Relaxed structures: P63/mmc Ti3Al(0001) on Im-3m W(111)

4 cells of Ti3Al(0001) on 7 of W(111), with [1-210] along [2-31]; the film is strained by +2.9% and +2.9% in the plane and −1.5% along its normal. The learned potential PET-MAD placed the film on the substrate, for up to three pairs of terminations. DFT then relaxed up to 6 Å on each side of the interface, with the rest of the substrate held and the rest of the film rigid, and the same atoms of each slab alone.

The interface (20 Al, 60 Ti and 91 W atoms), relaxed in r2SCAN+rVV10:
171
Lattice="-2.2336 11.6064 0 -8.9346 -7.7376 0 0 0 34.56" pbc="T T F"
W -6.696 -3.872 6.562
W -8.93 -0.004 6.562
W -4.463 -0.004 6.562
W -11.163 3.865 6.562
W -6.696 3.865 6.562
W -2.229 3.865 6.562
W -4.463 7.734 6.562
W -8.928 -2.583 7.292
W -4.461 -2.583 7.292
W -6.694 1.285 7.292
W -2.227 1.286 7.292
W -8.928 5.154 7.292
W -4.461 5.154 7.292
W -2.227 9.023 7.292
W -8.93 -5.164 8.08
W -6.697 -1.295 8.08
W -2.229 -1.295 8.08
W -8.93 2.573 8.08
W -4.463 2.573 8.08
W -6.697 6.442 8.08
W -2.229 6.442 8.08
W -6.697 -3.871 9.05
W -8.931 -0.002 9.05
W -4.463 -0.002 9.05
W -11.164 3.867 9.05
W -6.697 3.867 9.05
W -2.23 3.867 9.05
W -4.463 7.735 9.05
W -8.932 -2.581 9.966
W -4.464 -2.581 9.966
W -6.698 1.288 9.966
W -2.231 1.288 9.966
W -8.932 5.157 9.966
W -4.464 5.156 9.966
W -2.231 9.025 9.966
W -8.933 -5.159 10.876
W -6.699 -1.29 10.876
W -2.232 -1.29 10.876
W -8.933 2.578 10.876
W -4.465 2.578 10.876
W -6.699 6.447 10.876
W -2.232 6.447 10.876
W -6.701 -3.869 11.798
W -8.935 0 11.798
W -4.467 0 11.798
W 0 0 11.798
W -6.701 3.869 11.798
W -2.234 3.869 11.798
W -4.467 7.738 11.798
W -8.93 -2.579 12.726
W -4.467 -2.582 12.725
W -6.703 1.289 12.716
W -2.229 1.29 12.72
W -8.932 5.161 12.73
W -4.469 5.159 12.723
W -2.231 9.031 12.722
W -8.929 -5.159 13.619
W -6.698 -1.294 13.621
W -2.23 -1.29 13.602
W -8.934 2.588 13.622
W -4.471 2.584 13.62
W -6.705 6.445 13.606
W -2.241 6.453 13.614
W -6.697 -3.868 14.544
W -8.939 -0.003 14.523
W -4.465 -0.008 14.512
W -11.154 3.877 14.539
W -6.706 3.873 14.534
W -2.241 3.87 14.498
W -4.468 7.737 14.533
W -8.927 -2.576 15.425
W -4.462 -2.607 15.43
W -6.703 1.291 15.402
W -2.225 1.29 15.413
W -4.495 5.165 15.436
W -2.229 9.034 15.427
W -8.929 5.169 15.456
W -2.196 -1.293 16.296
W -8.924 2.581 16.334
W -6.686 6.45 16.339
W -2.262 6.47 16.332
W -8.923 -5.156 16.363
W -6.719 -1.297 16.352
W -4.504 2.573 16.356
W -4.426 -0.032 17.145
W -2.251 3.881 17.096
W -6.692 -3.886 17.343
W -8.951 -0.006 17.277
W -0.032 0.02 17.319
W -4.438 7.738 17.33
W -6.702 3.87 17.357
Al -6.662 1.06 18.131
Ti -4.428 -2.594 18.231
Ti -2.096 9.101 18.224
Ti -9.123 -2.484 18.307
Ti -2.24 1.355 18.291
Ti -8.968 5.102 18.297
Ti -4.464 5.099 18.305
Al -2.118 -1.295 18.873
Ti -8.689 2.584 18.924
Al -6.711 6.419 18.92
Ti -6.798 -1.63 18.993
Ti -2.458 6.689 19.015
Ti -8.745 -5.039 19.052
Ti -4.68 2.578 19.1
Al -2.308 3.907 19.554
Ti -4.57 -0.215 19.653
Ti -8.852 0.042 20.231
Ti -0.369 0.094 20.449
Ti -6.787 4.539 20.837
Ti -5.329 -3.856 21.023
Ti -6.447 1.71 21.024
Al -4.732 6.782 20.973
Al -8.037 -2.955 21.106
Ti -2.406 8.774 21.121
Ti -7.22 -5.968 21.171
Ti -2.964 -1.958 21.25
Al -3.191 1.251 21.18
Ti -4.132 4.086 21.305
Ti -1.786 5.854 21.307
Al -9.065 2.836 21.391
Ti -0.997 2.8 21.406
Ti -5.98 -1.199 21.472
Ti -8.49 -4.48 23.43
Ti -6.305 -2.593 23.43
Ti -9.032 -1.641 23.429
Ti -4.022 -0.611 23.43
Al -6.824 0.318 23.43
Ti -9.606 1.323 23.43
Ti -1.837 1.275 23.43
Ti -4.564 2.227 23.429
Ti -7.421 3.21 23.43
Ti -10.148 4.162 23.429
Al -2.357 4.187 23.43
Ti -5.139 5.192 23.43
Al -7.941 6.121 23.43
Ti -2.954 7.079 23.43
Ti -5.681 8.031 23.429
Al -3.474 9.99 23.43
Ti -7.357 -5.8 25.738
Ti -5.156 -3.898 25.741
Al -7.942 -2.906 25.672
Ti -2.89 -1.931 25.738
Ti -5.725 -0.951 25.741
Ti -8.474 0.003 25.738
Ti -0.689 -0.029 25.741
Al -3.475 0.963 25.672
Ti -6.273 1.906 25.741
Al -9.059 2.898 25.672
Ti -1.258 2.918 25.741
Ti -4.007 3.872 25.738
Ti -6.842 4.852 25.741
Ti -1.806 5.774 25.741
Al -4.592 6.766 25.672
Ti -2.375 8.721 25.741
Ti -8.46 -4.415 27.911
Ti -6.386 -2.611 27.916
Ti -8.979 -1.714 27.913
Ti -3.993 -0.546 27.911
Ti -1.919 1.258 27.916
Ti -9.577 1.388 27.911
Ti -4.511 2.155 27.913
Ti -7.503 3.192 27.916
Ti -10.096 4.089 27.913
Ti -5.11 5.257 27.911
Ti -3.036 7.061 27.916
Ti -5.628 7.958 27.913
Al -6.826 0.312 28.02
Al -2.359 4.181 28.02
Al -7.943 6.115 28.02
Al -3.476 9.984 28.02

The strained slab of P63/mmc Ti3Al(0001) alone (20 Al and 60 Ti atoms), relaxed in r2SCAN+rVV10:
80
Lattice="-2.2336 11.6064 0 -8.9346 -7.7376 0 0 0 22.4" pbc="T T F"
Al -6.844 0.32 6.611
Al -2.377 4.188 6.611
Al -7.961 6.123 6.611
Al -3.494 9.992 6.611
Ti -8.486 -4.423 6.767
Ti -6.395 -2.599 6.765
Ti -9.002 -1.695 6.766
Ti -4.018 -0.554 6.767
Ti -1.928 1.27 6.765
Ti -9.602 1.381 6.767
Ti -4.535 2.174 6.766
Ti -7.512 3.204 6.765
Ti -10.119 4.109 6.766
Ti -5.135 5.249 6.767
Ti -3.045 7.073 6.765
Ti -5.651 7.977 6.766
Ti -7.375 -5.804 8.882
Ti -5.175 -3.894 8.879
Ti -2.908 -1.935 8.882
Ti -5.747 -0.954 8.882
Ti -8.492 -0.001 8.882
Ti -0.708 -0.025 8.879
Ti -6.292 1.909 8.879
Ti -1.28 2.915 8.882
Ti -4.024 3.868 8.882
Ti -6.864 4.849 8.882
Ti -1.825 5.778 8.879
Ti -2.397 8.718 8.882
Al -7.961 -2.906 8.978
Al -3.494 0.962 8.978
Al -9.078 2.897 8.978
Al -4.611 6.765 8.978
Ti -8.508 -4.479 11.2
Ti -6.323 -2.593 11.2
Ti -9.05 -1.641 11.2
Ti -4.04 -0.611 11.2
Al -6.843 0.318 11.2
Ti -9.625 1.324 11.2
Ti -1.856 1.276 11.2
Ti -4.582 2.228 11.2
Ti -7.44 3.21 11.2
Ti -10.167 4.163 11.2
Al -2.375 4.187 11.2
Ti -5.157 5.193 11.2
Al -7.959 6.122 11.2
Ti -2.973 7.079 11.2
Ti -5.699 8.031 11.2
Al -3.492 9.99 11.2
Al -7.96 -2.905 13.442
Al -3.493 0.964 13.442
Al -9.077 2.898 13.442
Al -4.61 6.767 13.442
Ti -7.375 -5.799 13.508
Ti -5.174 -3.897 13.511
Ti -2.908 -1.93 13.508
Ti -5.743 -0.95 13.511
Ti -8.492 0.004 13.508
Ti -0.707 -0.028 13.511
Ti -6.291 1.906 13.511
Ti -1.276 2.919 13.511
Ti -4.025 3.873 13.508
Ti -6.86 4.853 13.511
Ti -1.824 5.775 13.511
Ti -2.393 8.722 13.511
Ti -8.479 -4.414 15.681
Ti -6.405 -2.61 15.686
Ti -8.997 -1.713 15.684
Ti -4.011 -0.545 15.681
Ti -1.937 1.259 15.686
Ti -9.595 1.389 15.681
Ti -4.53 2.156 15.684
Ti -7.521 3.193 15.686
Ti -10.114 4.09 15.684
Ti -5.128 5.258 15.681
Ti -3.054 7.062 15.686
Ti -5.647 7.959 15.684
Al -6.844 0.312 15.791
Al -2.377 4.181 15.791
Al -7.961 6.116 15.791
Al -3.494 9.984 15.791
